Relaxed structures: Fm-3m Co2MnGe(110) on Im-3m W(110)

2 cells of Co2MnGe(110) on 6 of W(110), with [001] along [1-1-1]; the film is strained by −3.5% and −3.5% in the plane and +3.8% along its normal. The learned potential PET-MAD placed the film on the substrate, for up to three pairs of terminations. DFT then relaxed up to 6 Å on each side of the interface, with the rest of the substrate held and the rest of the film rigid, and the same atoms of each slab alone.

The interface (24 Co, 12 Ge, 12 Mn and 36 W atoms), relaxed in r2SCAN+rVV10:
84
Lattice="-5.4713 0 0 0 -7.7376 0 0 0 38.4" pbc="T T F"
W -4.559 -6.445 7.346
W -1.823 -6.445 7.346
W -5.47 -3.866 7.346
W -2.735 -3.866 7.346
W -3.647 -1.287 7.346
W -0.911 -1.287 7.346
W -5.47 -7.736 9.497
W -2.734 -7.736 9.497
W -3.646 -5.157 9.497
W -0.911 -5.157 9.497
W -4.558 -2.578 9.497
W -1.823 -2.578 9.497
W -4.559 -6.448 11.725
W -1.824 -6.448 11.725
W -2.736 -3.869 11.725
W 0 -3.869 11.725
W -3.647 -1.29 11.725
W -0.912 -1.29 11.725
W 0 -7.736 13.956
W -3.645 -5.159 13.963
W -0.909 -5.16 13.961
W -4.562 -2.579 13.963
W -1.826 -2.578 13.961
W -2.736 -0.001 13.956
W -4.561 -6.446 16.193
W -1.827 -6.449 16.194
W -2.735 -3.872 16.192
W -0.001 -3.866 16.192
W -3.646 -1.292 16.193
W -0.908 -1.289 16.194
W -5.468 -7.73 18.434
W -3.708 -5.166 18.421
W -0.997 -5.206 18.407
W -4.499 -2.572 18.421
W -1.738 -2.532 18.407
W -2.74 -0.008 18.434
Co -5.413 -5.815 20.618
Co -2.685 -5.825 20.626
Co -2.797 -1.925 20.618
Co -0.054 -1.916 20.626
Mn -1.37 -3.87 20.667
Mn -1.369 -0.001 20.682
Ge -4.105 -3.87 20.773
Ge -4.105 -0.002 20.788
Mn -4.091 -5.806 22.736
Ge -1.355 -5.804 22.724
Co -2.722 -3.87 22.746
Co -0.017 -3.87 22.746
Mn -4.119 -1.934 22.736
Ge -1.384 -1.937 22.724
Co -2.717 0 22.76
Co -0.022 -0.003 22.76
Co -5.468 -5.806 24.787
Co -2.737 -5.806 24.79
Ge -4.105 -3.87 24.793
Mn -1.369 -3.87 24.799
Co -2.742 -1.934 24.787
Co -0.002 -1.935 24.79
Ge -4.105 -0.001 24.801
Mn -1.369 -0.001 24.807
Mn -4.105 -5.805 26.84
Ge -1.37 -5.805 26.84
Co -2.737 -3.87 26.84
Co -0.002 -3.87 26.84
Mn -4.105 -1.936 26.84
Ge -1.37 -1.936 26.84
Co -2.737 -0.001 26.84
Co -0.002 -0.001 26.84
Co -2.737 -5.805 28.922
Co -0.002 -5.805 28.922
Ge -4.105 -3.87 28.922
Mn -1.37 -3.87 28.922
Co -2.737 -1.936 28.922
Co -0.002 -1.936 28.922
Ge -4.105 -0.001 28.922
Mn -1.37 -0.001 28.922
Mn -4.105 -5.805 31.003
Ge -1.37 -5.805 31.003
Co -2.737 -3.87 31.003
Co -0.002 -3.87 31.003
Mn -4.105 -1.936 31.003
Ge -1.37 -1.936 31.003
Co -2.737 -0.001 31.003
Co -0.002 -0.001 31.003

The strained slab of Fm-3m Co2MnGe(110) alone (24 Co, 12 Ge and 12 Mn atoms), relaxed in r2SCAN+rVV10:
48
Lattice="-5.4713 0 0 0 -7.7376 0 0 0 24" pbc="T T F"
Co -5.428 -5.805 6.931
Co -2.788 -5.805 6.931
Ge -4.108 -3.87 6.875
Mn -1.372 -3.87 6.856
Co -5.428 -1.936 6.931
Co -2.788 -1.936 6.931
Ge -4.108 -0.001 6.875
Mn -1.372 -0.001 6.856
Ge -1.372 -5.805 8.937
Co -2.735 -3.87 8.949
Co -0.01 -3.87 8.949
Ge -1.372 -1.936 8.937
Co -2.735 -0.001 8.949
Co -0.01 -0.001 8.949
Mn -4.108 -5.805 8.96
Mn -4.108 -1.936 8.96
Co -5.471 -5.805 10.999
Co -2.746 -5.805 10.999
Ge -4.108 -3.87 10.987
Mn -1.372 -3.87 10.994
Co -5.471 -1.936 10.999
Co -2.746 -1.936 10.999
Ge -4.108 -0.001 10.987
Mn -1.372 -0.001 10.994
Mn -4.108 -5.805 13.041
Ge -1.372 -5.805 13.041
Co -2.74 -3.87 13.041
Co -0.005 -3.87 13.041
Mn -4.108 -1.936 13.041
Ge -1.372 -1.936 13.041
Co -2.74 -0.001 13.041
Co -0.005 -0.001 13.041
Co -2.74 -5.805 15.122
Co -0.005 -5.805 15.122
Ge -4.108 -3.87 15.122
Mn -1.372 -3.87 15.122
Co -2.74 -1.936 15.122
Co -0.005 -1.936 15.122
Ge -4.108 -0.001 15.122
Mn -1.372 -0.001 15.122
Mn -4.108 -5.805 17.203
Ge -1.372 -5.805 17.203
Co -2.74 -3.87 17.203
Co -0.005 -3.87 17.203
Mn -4.108 -1.936 17.203
Ge -1.372 -1.936 17.203
Co -2.74 -0.001 17.203
Co -0.005 -0.001 17.203
